Relaxed point defects in Ta6Pt5Ir2Sn7 (P1)

Each is one defect in a periodic cell, named by the atoms that it adds and removes. Nearby atoms may have rearranged, and its site needn't be the most stable one. Unless it was free, the lattice is the bulk crystal's, which may come from another functional.

One interstitial He atom (HeIr2Pt5Sn7Ta6), relaxed in r2SCAN with the lattice free:
21
Lattice="-1.2646 -1.4903 7.3561 7.6167 -0.0163 0.0037 5.0694 6.0189 7.3585" pbc="T T T"
Pt 1.41 1.559 1.994
Sn 6.429 1.007 2.426
Sn 2.623 3 3.782
Ta 1.332 0.163 4.241
Pt 6.384 -0.202 4.773
Ta 5.135 2.062 5.276
Sn 3.936 -0.755 5.843
Ir 2.588 1.623 6.078
Ta 8.879 3.924 6.353
Sn 7.646 0.995 6.842
Ir 6.484 3.327 7.08
He 5.062 5.945 7.331
Sn 3.892 3.282 7.844
Pt 9.94 5.467 8.218
Ta 2.581 0.388 8.395
Sn 7.394 5.109 8.873
Ta 6.385 2.307 9.445
Pt 3.862 1.905 10.238
Ta 10.162 4.244 10.495
Pt 7.632 3.826 11.312
Sn 5.059 3.404 12.224
